Relaxed structures from a DFT study of interstitial H in amorphous Ga-Zn oxide (Ga:Zn = 2:1)

They can include metastable forms and reference structures, such as a clean host or a free molecule. Learned potentials proposed many of the starting structures, and made any amorphous part.

A periodic cell (Ga48HO96Zn24, charge +1), relaxed in r2SCAN:
169
Lattice="12.6909 0 0 0 12.6909 0 0 0 12.6909" pbc="T T T"
Ga 10.417 2.031 0.098
Ga 10.351 11.566 0.093
O 11.562 0.479 0.151
O 5.422 9.291 0.247
O 8.296 9.897 0.262
Ga 5.609 3.087 0.449
O 3.62 6.654 0.423
Ga 7.605 0.693 0.538
Ga 2.124 2.538 0.631
O 7.34 7.34 0.603
Zn 1.008 10.419 0.581
Ga 7.509 5.531 0.719
Ga 8.967 8.226 0.657
O 1.173 4.085 0.815
O 3.546 12.06 0.776
O 2.613 9.301 0.863
O 3.852 2.912 0.984
O 8.856 1.908 1.068
Ga 4.125 10.319 1.061
O 12.352 8.93 1.26
O 11.601 5.841 1.538
O 11.294 2.754 1.585
O 1.505 1.302 1.833
Ga 0.297 7.243 1.847
O 10.11 10.833 1.781
O 7.126 12.174 1.822
Ga 12.355 4.187 1.885
Zn 5.959 8.2 1.868
Ga 8.2 10.679 2.098
O 6.225 2.955 2.248
Ga 3.371 6.257 2.188
O 0.529 11.517 2.216
O 9.704 8.11 2.321
Ga 2.892 0.108 2.381
Ga 12.548 0.559 2.464
O 7.876 5.432 2.509
Ga 11.15 9.246 2.652
Zn 9.718 2.066 2.809
O 1.698 6.586 2.773
O 4.586 10.523 2.84
O 4.374 1.028 2.907
Ga 4.426 2.926 2.935
O 4.241 4.821 2.926
O 7.189 9.295 2.871
O 10.759 0.48 3.025
O 4.576 7.507 3.085
Zn 5.647 12.229 3.123
Ga 7.255 3.948 3.379
Zn 9.038 6.71 3.537
O 0.048 4.209 3.633
O 12.052 7.674 3.634
Zn 3.665 9.106 3.842
Ga 0.936 10.845 3.968
O 8.65 11.022 4.01
O 2.471 11.96 3.964
O 8.597 2.895 4.082
O 1.725 9.164 4.104
O 11.602 10.384 4.112
Ga 10.309 11.776 4.115
O 0.347 1.096 4.246
Zn 5.052 5.982 4.377
O 10.083 5.41 4.488
Zn 11.893 5.808 4.451
Ga 7.82 9.45 4.59
Ga 0.012 2.795 4.73
O 4.229 2.824 4.802
O 6.479 4.639 4.897
Ga 0.693 7.917 4.937
O 8.537 7.848 5.07
O 5.598 12.39 5.137
H 4.024 3.707 5.2
Ga 9.579 3.901 5.291
Zn 3.777 11.588 5.38
O 10.996 2.737 5.518
O 0.711 6.221 5.637
Zn 1.471 0.444 5.709
O 3.612 5.188 5.705
Zn 4.886 1.418 5.895
O 3.737 9.689 5.916
O 0.846 11.213 5.878
O 10.463 12.328 5.901
O 1.185 3.245 6.04
O 5.418 7.167 6.026
O 6.71 9.843 6.038
Ga 1.885 4.965 6.202
Zn 11.754 10.328 6.29
O 3.236 0.466 6.513
Ga 6.802 3.927 6.546
Ga 10.923 1.265 6.6
O 0.117 8.669 6.62
Ga 5.242 8.869 6.622
O 9.782 9.768 6.649
Ga 6.421 11.597 6.585
O 8.625 4.176 6.838
Ga 9.258 8.017 6.753
O 6.533 2.138 6.924
Zn 1.886 9.935 6.951
O 7.992 12.363 7.029
Ga 4.509 5.978 7.098
O 12.69 1.127 7.203
O 10.634 6.84 7.179
Ga 9.553 11.415 7.461
O 5.72 4.768 7.787
Ga 7.877 1.327 7.914
Ga 0.893 2.942 7.911
O 5.191 11.522 7.927
O 9.734 1.503 8.003
O 1.96 4.578 8.02
Zn 9.293 5.55 7.969
O 8.169 7.284 8.141
Ga 12.065 7.701 8.069
O 11.484 11.271 8.116
O 3.35 6.84 8.174
Zn 3.131 0.395 8.438
O 5.372 8.671 8.51
Ga 0.076 12.529 8.539
O 11.97 3.47 8.635
O 2.025 9.153 8.655
O 2.048 1.935 8.892
O 1.674 11.747 8.857
O 0.322 6.54 9.129
Ga 6.727 7.617 9.246
Ga 2.089 5.985 9.269
Ga 3.619 8.436 9.265
O 9.108 11.127 9.268
Zn 10.895 2.123 9.493
O 11.102 8.497 9.493
O 7.285 0.827 9.581
Ga 5.966 4.446 9.628
Zn 11.807 5.092 9.602
Ga 5.033 11.267 9.71
O 7.605 3.696 9.752
O 9.83 5.556 9.833
Zn 10.848 10.404 9.771
O 12.051 0.645 10.038
O 5.862 6.223 10.134
Zn 9.491 7.607 10.132
O 4.236 0.242 10.17
Zn 2.829 3.028 10.2
Ga 1.839 10.378 10.151
Zn 5.731 1.577 10.439
O 4.763 3.26 10.353
O 3.754 10.112 10.361
Ga 8.056 12.059 10.379
O 7.678 8.409 10.602
O 2.132 4.775 10.734
O 3.172 7.29 10.659
Ga 8.972 4.174 10.8
O 6.522 11.072 10.816
O 10.052 2.696 11.132
O 1.111 9.149 11.336
Ga 0.31 0.486 11.569
O 11.92 4.919 11.566
O 11.224 10.515 11.631
Zn 3.119 0.036 11.732
O 1.813 1.704 11.714
Zn 4.762 6.193 11.719
O 1.383 11.695 11.671
Zn 11.983 8.672 11.785
Ga 6.856 9.536 11.835
O 8.826 12.474 12.042
Ga 0.987 5.225 12.054
O 10.256 7.575 12.122
Ga 2.41 7.968 12.249
O 6.263 1.569 12.346
O 9.058 4.973 12.504
O 6.093 4.751 12.561
Ga 10.725 5.832 12.596
O 0.873 6.933 12.68

A periodic cell (Ga48HO96Zn24, charge +1), relaxed in HSE06:
169
Lattice="12.6909 0 0 0 12.6909 0 0 0 12.6909" pbc="T T T"
O 11.54 0.482 0.116
Ga 10.409 2.031 0.084
Ga 10.345 11.577 0.081
O 5.433 9.305 0.25
O 8.295 9.891 0.266
O 3.618 6.654 0.419
Ga 7.6 0.684 0.531
Ga 5.607 3.087 0.467
Ga 2.122 2.526 0.64
O 7.348 7.335 0.616
Zn 1.027 10.422 0.586
Ga 7.513 5.529 0.725
Ga 8.966 8.226 0.664
O 1.164 4.068 0.802
O 2.623 9.3 0.85
O 3.539 12.053 0.783
O 3.847 2.906 0.991
O 8.858 1.883 1.059
Ga 4.128 10.318 1.062
O 12.357 8.933 1.259
O 11.613 5.838 1.532
O 11.266 2.78 1.556
O 1.508 1.292 1.845
Ga 0.3 7.244 1.838
O 10.11 10.844 1.768
O 7.133 12.174 1.822
Ga 12.353 4.178 1.871
Zn 5.967 8.211 1.871
Ga 8.207 10.684 2.094
Ga 3.371 6.26 2.181
O 0.544 11.505 2.239
O 6.218 2.966 2.26
O 9.709 8.12 2.323
Ga 2.904 0.103 2.391
Ga 12.584 0.536 2.518
O 7.884 5.425 2.509
Ga 11.154 9.253 2.646
Zn 9.731 2.062 2.79
O 1.698 6.587 2.756
O 4.582 10.522 2.838
O 4.377 1.031 2.908
Ga 4.423 2.929 2.942
O 4.22 4.818 2.928
O 7.197 9.307 2.87
O 10.792 0.484 3.04
O 4.578 7.5 3.079
Zn 5.652 12.229 3.125
Ga 7.264 3.947 3.381
Zn 9.046 6.71 3.545
O 0.038 4.183 3.618
O 12.059 7.677 3.622
Zn 3.674 9.098 3.845
Ga 0.954 10.832 3.982
O 8.664 11.02 4.003
O 2.48 11.955 3.971
O 8.616 2.903 4.068
O 1.732 9.153 4.132
O 11.604 10.383 4.106
Ga 10.317 11.775 4.115
O 0.374 1.105 4.269
Zn 11.907 5.8 4.41
Zn 5.039 5.969 4.379
O 10.094 5.411 4.497
Ga 7.828 9.456 4.584
Ga 0.013 2.798 4.744
O 4.217 2.822 4.804
O 6.476 4.628 4.892
Ga 0.677 7.913 4.938
O 8.536 7.857 5.071
O 5.606 12.392 5.144
H 4.012 3.698 5.203
Ga 9.588 3.901 5.286
Zn 3.788 11.593 5.389
O 10.998 2.731 5.519
O 0.714 6.216 5.616
Zn 1.476 0.431 5.734
O 3.607 5.177 5.721
Zn 4.89 1.421 5.899
O 3.754 9.69 5.915
O 0.853 11.201 5.881
O 10.462 12.329 5.898
O 5.398 7.167 6.024
O 6.712 9.842 6.027
O 1.173 3.259 6.053
Ga 1.88 4.973 6.211
Zn 11.755 10.326 6.294
O 3.246 0.462 6.532
Ga 6.807 3.931 6.543
Ga 10.924 1.262 6.6
O 0.11 8.659 6.62
Ga 5.252 8.867 6.623
Ga 6.429 11.59 6.584
O 9.778 9.769 6.652
O 8.625 4.186 6.823
Ga 9.246 8.025 6.755
O 6.542 2.145 6.921
Zn 1.9 9.897 6.924
O 7.994 12.364 7.021
Ga 4.506 5.978 7.1
O 12.686 1.123 7.208
O 10.617 6.85 7.181
Ga 9.552 11.417 7.453
O 5.724 4.772 7.78
Ga 7.876 1.321 7.907
Ga 0.885 2.955 7.919
O 5.216 11.494 7.929
O 9.73 1.505 7.992
O 1.943 4.592 8.024
Zn 9.277 5.562 7.967
O 8.152 7.289 8.132
Ga 12.045 7.7 8.067
O 11.477 11.275 8.112
O 3.351 6.833 8.18
Zn 3.108 0.404 8.458
O 5.37 8.653 8.506
Ga 0.066 12.526 8.542
O 11.967 3.472 8.64
O 2.042 9.165 8.647
O 2.049 1.958 8.892
O 1.659 11.758 8.886
O 0.313 6.545 9.116
Ga 2.077 5.998 9.269
Ga 6.726 7.614 9.252
Ga 3.621 8.434 9.264
O 9.102 11.143 9.255
Zn 10.89 2.12 9.491
O 11.085 8.498 9.482
O 7.281 0.83 9.573
Ga 5.97 4.449 9.617
Zn 11.803 5.095 9.606
Ga 5.033 11.265 9.707
O 7.606 3.713 9.759
O 9.824 5.56 9.831
Zn 10.826 10.397 9.761
O 12.059 0.655 10.034
O 5.861 6.219 10.131
Zn 9.492 7.601 10.149
Ga 1.845 10.372 10.148
O 4.239 0.234 10.174
Zn 2.834 3.053 10.194
O 4.767 3.265 10.334
Zn 5.728 1.578 10.448
O 3.757 10.11 10.354
Ga 8.046 12.062 10.367
O 7.67 8.402 10.609
O 2.118 4.788 10.731
O 3.168 7.295 10.655
Ga 8.972 4.183 10.801
O 6.525 11.063 10.803
O 10.048 2.707 11.127
O 1.113 9.149 11.33
Ga 0.305 0.482 11.567
O 11.919 4.933 11.568
O 11.204 10.518 11.621
Zn 3.108 0.03 11.736
O 1.809 1.692 11.729
Zn 4.763 6.182 11.721
O 1.373 11.692 11.678
Zn 11.981 8.695 11.805
Ga 6.861 9.542 11.836
O 8.808 12.462 12.032
Ga 0.982 5.226 12.058
O 10.255 7.575 12.136
Ga 2.409 7.966 12.243
O 6.261 1.577 12.355
O 9.057 4.984 12.5
O 6.093 4.747 12.58
Ga 10.723 5.834 12.601
O 0.878 6.932 12.678

A periodic cell (Ga48O96Zn24), relaxed in r2SCAN:
168
Lattice="12.6909 0 0 0 12.6909 0 0 0 12.6909" pbc="T T T"
O 0.927 6.914 0.022
O 11.552 0.436 0.147
Ga 10.383 1.98 0.065
Ga 10.336 11.513 0.087
O 5.397 9.328 0.307
O 8.254 9.87 0.254
Ga 7.568 0.668 0.527
Ga 5.546 3.063 0.507
O 3.637 6.564 0.532
Ga 2.109 2.539 0.63
Ga 7.486 5.514 0.618
O 7.286 7.33 0.562
Ga 8.933 8.197 0.633
Zn 1.011 10.391 0.593
O 1.114 4.07 0.742
O 3.577 12.128 0.857
O 8.823 1.889 1.031
O 3.82 2.842 0.985
O 2.628 9.321 0.957
Ga 4.127 10.369 1.146
O 12.329 8.879 1.269
O 11.256 2.716 1.548
O 11.567 5.808 1.473
O 1.438 1.292 1.812
Ga 12.309 4.155 1.836
O 10.073 10.778 1.768
O 7.074 12.168 1.833
Ga 0.264 7.183 1.852
Zn 5.912 8.151 1.861
Ga 8.15 10.654 2.086
O 0.471 11.467 2.205
O 6.235 2.966 2.263
Ga 3.339 6.184 2.279
O 9.662 8.066 2.297
Ga 2.854 0.189 2.431
Ga 12.481 0.506 2.413
O 8.013 5.381 2.352
Ga 11.105 9.194 2.65
Zn 9.67 2.038 2.781
O 1.657 6.571 2.845
O 7.139 9.27 2.862
O 4.568 10.554 2.929
O 10.689 0.432 2.982
O 4.175 4.743 3.039
O 4.266 1.112 3.146
O 4.563 7.47 3.123
Ga 4.588 2.95 3.244
Zn 5.63 12.276 3.183
Ga 7.304 4.011 3.321
Zn 8.965 6.676 3.539
O 12.658 4.176 3.595
O 12.004 7.616 3.615
Zn 3.658 9.071 3.874
O 8.545 2.844 4.048
Ga 0.897 10.796 3.959
O 8.605 11.006 3.995
O 2.407 11.951 3.961
O 1.707 9.122 4.094
O 11.557 10.344 4.104
Ga 10.271 11.747 4.115
O 0.254 1.031 4.21
Zn 5.104 5.994 4.427
O 9.982 5.343 4.489
Zn 11.774 5.757 4.485
Ga 7.749 9.45 4.588
Ga 12.608 2.74 4.666
O 6.749 4.96 4.796
Ga 0.712 7.801 4.864
O 5.11 2.955 5.046
O 8.503 7.86 5.038
O 5.575 12.336 5.167
Ga 9.453 3.846 5.32
Zn 3.748 11.555 5.356
O 10.938 2.72 5.525
O 3.499 5.509 5.607
O 0.617 6.122 5.622
Zn 1.41 0.387 5.673
O 1.203 3.127 5.903
O 3.698 9.674 5.942
O 0.817 11.15 5.878
O 10.434 12.3 5.895
Zn 4.83 1.36 5.971
Ga 1.887 4.863 6.003
O 5.439 7.215 6.13
O 6.707 9.857 6.08
Ga 6.469 3.74 6.237
Zn 11.732 10.256 6.275
O 3.18 0.44 6.496
Ga 10.883 1.239 6.598
O 0.113 8.589 6.568
Ga 6.431 11.625 6.628
Ga 9.201 7.989 6.731
Ga 5.221 8.915 6.689
O 9.771 9.732 6.656
O 8.414 4.024 6.803
Zn 1.851 9.855 6.972
O 6.457 2.052 7.103
Ga 4.434 6.009 7.089
O 10.541 6.755 7.101
O 8 12.369 7.097
O 12.667 1.078 7.177
Ga 9.537 11.38 7.479
O 5.591 4.682 7.632
Ga 0.899 2.862 7.809
O 1.979 4.47 7.834
Zn 9.077 5.459 7.857
O 5.161 11.502 7.936
Ga 7.88 1.377 7.998
O 9.749 1.472 8.039
Ga 11.98 7.617 7.962
O 8.131 7.271 8.136
O 11.47 11.227 8.11
Zn 3.117 0.354 8.441
O 3.366 6.759 8.353
Ga 0.059 12.485 8.528
O 12.006 3.419 8.583
O 5.339 8.686 8.572
O 2.025 9.102 8.701
O 2.023 1.897 8.867
O 1.653 11.705 8.862
O 0.255 6.454 9.002
Ga 1.966 5.819 9.067
Ga 6.676 7.565 9.244
O 9.106 11.049 9.288
Ga 5.924 4.366 9.441
Ga 3.614 8.411 9.363
O 11.05 8.421 9.396
Zn 10.94 2.097 9.487
Zn 11.701 5.045 9.509
O 7.305 0.776 9.648
O 7.543 3.567 9.705
O 9.746 5.477 9.706
Ga 5.019 11.274 9.727
Zn 10.849 10.31 9.755
O 12.056 0.599 10.041
O 5.902 6.106 10.073
Zn 9.443 7.55 10.06
O 4.229 0.252 10.184
Zn 2.811 2.987 10.184
Ga 1.833 10.357 10.184
O 4.728 3.235 10.27
Zn 5.748 1.593 10.441
O 3.726 10.162 10.392
Ga 8.054 11.988 10.394
O 2.106 4.802 10.639
O 7.631 8.359 10.604
Ga 8.916 4.109 10.712
O 6.503 11.028 10.827
O 3.455 7.428 10.886
O 10.058 2.678 11.103
O 1.135 9.127 11.401
O 11.908 4.981 11.472
Ga 0.32 0.465 11.571
O 11.216 10.466 11.62
O 1.797 1.701 11.703
Zn 4.753 6.122 11.713
O 1.406 11.687 11.705
Zn 3.144 0.039 11.772
Ga 6.804 9.481 11.84
Zn 12 8.646 11.861
Ga 0.974 5.242 11.99
O 10.226 7.564 12.082
O 8.817 12.432 12.059
O 6.223 1.559 12.366
O 9.02 4.967 12.379
Ga 2.5 7.959 12.371
Ga 10.683 5.812 12.533
O 6.035 4.717 12.564

A periodic cell (Ga48HO96Zn24, net moment 1 μB), relaxed in r2SCAN:
169
Lattice="12.6909 0 0 0 12.6909 0 0 0 12.6909" pbc="T T T"
Ga 10.453 2.025 0.127
O 11.609 0.468 0.248
O 3.893 2.328 0.215
Ga 10.422 11.553 0.157
O 3.28 6.176 0.301
O 8.241 9.895 0.342
O 5.392 9.279 0.36
Ga 7.701 0.697 0.545
Ga 5.543 3.023 0.519
Ga 7.465 5.541 0.649
O 7.308 7.352 0.629
Zn 1.019 10.44 0.582
Ga 8.942 8.22 0.695
Ga 2.259 2.744 0.891
O 1.17 4.229 0.853
O 2.609 9.163 1.035
O 3.62 12.014 0.975
O 8.907 1.931 1.121
Ga 4.118 10.276 1.209
O 12.341 8.934 1.335
O 11.55 5.837 1.545
O 11.341 2.722 1.626
O 10.097 10.819 1.826
O 1.538 1.351 1.889
Ga 12.334 4.2 1.895
Ga 0.22 7.225 1.88
O 7.167 12.261 1.917
Zn 5.918 8.146 1.959
Ga 3.241 5.723 2.059
Ga 8.178 10.668 2.154
O 0.56 11.517 2.238
O 6.064 3.096 2.344
Ga 12.532 0.557 2.421
O 8.038 5.406 2.384
O 9.661 8.128 2.373
Ga 2.862 0.155 2.461
O 3.293 3.914 2.486
O 1.819 6.744 2.682
Ga 11.121 9.244 2.701
O 4.607 6.885 2.798
Zn 9.74 2.058 2.872
O 7.116 9.316 2.939
O 4.341 1.105 3.023
Zn 2.986 8.408 2.995
O 4.35 9.874 3.007
O 10.749 0.456 3.057
Zn 5.961 0.07 3.309
Ga 7.309 4.042 3.319
Ga 4.502 2.894 3.432
Zn 9.02 6.705 3.583
O 0.018 4.214 3.652
O 12.028 7.618 3.666
Ga 0.925 10.827 4.022
O 2.51 11.915 3.993
O 8.518 2.867 4.069
O 11.593 10.371 4.149
O 8.637 11.021 4.051
O 0.332 1.048 4.235
O 1.636 9.125 4.211
Ga 10.312 11.765 4.174
O 10.013 5.348 4.517
Zn 11.809 5.776 4.535
Zn 5.199 6.245 4.498
Ga 12.639 2.746 4.701
Ga 7.762 9.476 4.66
Zn 4.056 10.917 4.679
O 6.606 4.925 4.765
Ga 0.564 7.946 5.092
O 8.495 7.866 5.102
O 5.564 12.299 5.129
O 5.002 2.886 5.164
Ga 9.461 3.857 5.351
O 10.929 2.698 5.501
O 3.556 5.463 5.505
Zn 1.536 0.384 5.645
O 0.661 6.189 5.642
O 1.203 3.176 5.945
O 0.827 11.213 5.917
Ga 1.907 4.9 5.982
O 10.468 12.306 5.957
O 6.697 9.875 6.133
Zn 4.765 1.283 6.185
O 5.414 7.252 6.165
O 3.726 9.842 6.234
Ga 6.446 3.747 6.251
Zn 11.775 10.368 6.401
O 3.128 0.443 6.621
Ga 10.918 1.256 6.648
O 12.666 8.648 6.708
O 9.773 9.752 6.732
Ga 6.398 11.646 6.667
O 8.383 4.119 6.785
Ga 9.193 8.014 6.804
Ga 5.198 8.948 6.762
O 6.558 2.048 7.036
Ga 4.379 6.008 7.077
O 8.007 12.372 7.103
O 12.682 1.144 7.235
O 10.52 6.782 7.212
Zn 2.063 10.283 7.18
Ga 9.534 11.398 7.537
O 5.569 4.707 7.619
O 2.03 4.526 7.816
Ga 0.919 2.923 7.862
Zn 9.068 5.476 7.933
Ga 7.91 1.36 8.024
H 4.394 1.776 8.017
O 9.77 1.517 8.071
Ga 11.936 7.666 8.099
O 5.274 11.664 8.08
O 8.117 7.297 8.211
O 11.498 11.305 8.199
O 3.338 6.833 8.324
Zn 3.178 0.573 8.55
O 11.997 3.477 8.601
O 5.343 8.701 8.625
Ga 0.109 12.578 8.601
O 1.997 9.227 8.799
O 1.733 11.805 8.864
O 1.921 1.975 9.051
Ga 1.964 5.858 9.062
O 0.249 6.484 9.079
Ga 6.658 7.592 9.315
O 9.121 11.077 9.348
Ga 5.93 4.39 9.422
Ga 3.594 8.503 9.376
Zn 10.978 2.128 9.532
Zn 11.711 5.06 9.598
O 11.071 8.46 9.575
O 7.347 0.822 9.695
O 7.567 3.624 9.693
O 9.754 5.503 9.78
Zn 10.887 10.393 9.833
Ga 5.043 11.398 9.847
O 12.057 0.615 10.13
O 5.883 6.11 10.102
Zn 9.423 7.578 10.143
O 4.246 0.348 10.344
O 4.732 3.287 10.252
Ga 1.92 10.524 10.285
Zn 2.783 2.993 10.424
O 3.787 10.219 10.441
Zn 5.782 1.665 10.485
Ga 8.076 12.026 10.452
O 2.096 4.864 10.635
O 7.617 8.384 10.674
Ga 8.921 4.111 10.758
O 3.465 7.505 10.897
O 6.532 11.095 10.948
O 10.066 2.681 11.156
O 1.172 9.284 11.496
Ga 0.387 0.602 11.64
O 11.915 4.934 11.562
Zn 4.635 6.024 11.635
O 11.27 10.477 11.699
Zn 12.022 8.62 11.827
O 1.532 11.854 11.767
O 1.622 1.955 11.884
Ga 6.801 9.51 11.908
Zn 3.261 0.414 12.039
Ga 1.007 5.286 12.022
O 8.901 12.447 12.104
O 10.214 7.563 12.155
Ga 2.391 7.934 12.313
O 6.45 1.655 12.365
O 9.004 4.965 12.429
Ga 10.682 5.81 12.579
O 0.737 7.009 12.63
O 5.963 4.743 12.687

A periodic cell (Ga48HO96Zn24, net moment 1 μB), relaxed in HSE06:
169
Lattice="12.6909 0 0 0 12.6909 0 0 0 12.6909" pbc="T T T"
Ga 10.453 2.022 0.109
Ga 10.414 11.562 0.139
O 11.589 0.466 0.21
O 3.894 2.348 0.22
O 3.278 6.176 0.303
O 8.241 9.889 0.344
O 5.402 9.291 0.359
Ga 7.698 0.689 0.53
Ga 5.547 3.034 0.512
O 7.314 7.351 0.642
Zn 1.039 10.441 0.585
Ga 7.472 5.543 0.655
Ga 8.942 8.22 0.702
O 1.163 4.207 0.84
Ga 2.257 2.731 0.891
O 2.615 9.163 1.028
O 3.61 12.007 0.981
O 8.915 1.9 1.104
Ga 4.12 10.273 1.202
O 12.345 8.939 1.335
O 11.565 5.834 1.542
O 11.317 2.745 1.595
O 10.098 10.831 1.811
O 1.547 1.346 1.909
Ga 12.335 4.191 1.887
Ga 0.222 7.228 1.877
O 7.175 12.26 1.908
Zn 5.919 8.159 1.966
Ga 3.244 5.728 2.057
Ga 8.186 10.672 2.148
O 6.066 3.117 2.332
O 0.585 11.51 2.263
O 8.041 5.403 2.385
O 9.668 8.139 2.374
Ga 2.877 0.153 2.473
Ga 12.573 0.537 2.484
O 3.292 3.924 2.487
O 1.818 6.743 2.672
Ga 11.124 9.255 2.694
Zn 9.755 2.059 2.845
O 4.606 6.881 2.805
O 7.124 9.329 2.94
O 4.353 1.11 3.019
Zn 2.983 8.401 2.99
O 4.356 9.86 2.992
O 10.786 0.465 3.072
Zn 5.974 0.077 3.3
Ga 7.31 4.045 3.322
Ga 4.508 2.904 3.409
O 0.002 4.183 3.643
Zn 9.024 6.706 3.59
O 12.035 7.622 3.656
O 8.532 2.873 4.047
Ga 0.946 10.82 4.04
O 8.652 11.022 4.04
O 2.532 11.911 4.003
O 11.599 10.375 4.141
O 1.642 9.116 4.222
Ga 10.32 11.766 4.17
O 0.37 1.048 4.266
O 10.019 5.35 4.528
Zn 11.82 5.766 4.503
Zn 5.184 6.229 4.511
Ga 12.639 2.737 4.72
Ga 7.771 9.485 4.656
Zn 4.072 10.886 4.666
O 6.614 4.929 4.765
O 5.037 2.897 5.127
Ga 0.554 7.943 5.087
O 8.487 7.874 5.101
O 5.574 12.278 5.114
Ga 9.464 3.852 5.339
O 10.923 2.684 5.497
O 3.549 5.446 5.53
O 0.663 6.189 5.623
Zn 1.589 0.369 5.674
O 0.839 11.207 5.923
O 1.177 3.195 5.965
Ga 1.895 4.903 5.999
O 10.463 12.305 5.951
Zn 4.789 1.277 6.104
O 6.689 9.871 6.12
O 5.388 7.245 6.172
O 3.739 9.845 6.242
Ga 6.452 3.75 6.251
Zn 11.772 10.369 6.398
Ga 10.912 1.25 6.648
O 3.146 0.595 6.675
O 12.653 8.642 6.7
O 9.756 9.752 6.722
Ga 6.389 11.634 6.664
O 8.385 4.111 6.771
Ga 9.178 8.017 6.801
Ga 5.202 8.939 6.766
O 6.534 2.049 7.042
Ga 4.371 5.999 7.092
O 7.997 12.367 7.084
O 12.666 1.141 7.249
O 10.499 6.786 7.206
Zn 2.062 10.249 7.18
Ga 9.523 11.395 7.521
O 5.572 4.705 7.62
O 2.016 4.529 7.825
Ga 0.909 2.918 7.874
Zn 9.058 5.48 7.924
Ga 7.894 1.345 8.008
O 9.752 1.51 8.056
Ga 11.915 7.659 8.087
O 5.282 11.672 8.081
H 4.523 1.946 8.227
O 8.099 7.296 8.197
O 11.477 11.302 8.19
O 3.339 6.816 8.348
Zn 3.141 0.566 8.585
O 11.99 3.472 8.607
O 5.341 8.693 8.624
Ga 0.087 12.564 8.596
O 2.006 9.21 8.803
O 1.7 11.782 8.87
O 1.915 1.993 9.069
Ga 1.946 5.859 9.062
O 0.234 6.482 9.058
Ga 6.658 7.592 9.316
O 9.103 11.084 9.327
Ga 5.934 4.395 9.423
Ga 3.6 8.495 9.385
Zn 10.964 2.116 9.521
Zn 11.707 5.056 9.601
O 11.047 8.454 9.55
O 7.342 0.822 9.683
O 7.563 3.64 9.71
O 9.747 5.503 9.776
Zn 10.854 10.376 9.818
Ga 5.038 11.397 9.841
O 12.06 0.616 10.121
O 5.88 6.113 10.092
O 4.734 3.289 10.242
Zn 9.422 7.562 10.151
Ga 1.915 10.506 10.282
O 4.246 0.34 10.351
Zn 2.78 3.013 10.427
O 3.78 10.223 10.426
Ga 8.064 12.024 10.435
Zn 5.778 1.661 10.492
O 2.081 4.878 10.639
O 7.612 8.375 10.678
Ga 8.923 4.119 10.761
O 3.487 7.525 10.918
O 6.531 11.082 10.929
O 10.067 2.693 11.149
O 1.171 9.273 11.494
Ga 0.378 0.586 11.633
O 11.914 4.95 11.564
Zn 4.645 6.036 11.642
O 11.245 10.476 11.683
O 1.516 11.836 11.766
O 1.635 1.913 11.899
Zn 12.016 8.641 11.857
Ga 6.808 9.512 11.906
Zn 3.242 0.408 12.039
Ga 1.001 5.288 12.032
O 8.881 12.432 12.086
O 10.214 7.561 12.169
Ga 2.389 7.929 12.315
O 6.446 1.658 12.37
O 9.006 4.976 12.428
Ga 10.683 5.812 12.587
O 0.742 7.007 12.639
O 5.976 4.749 12.686
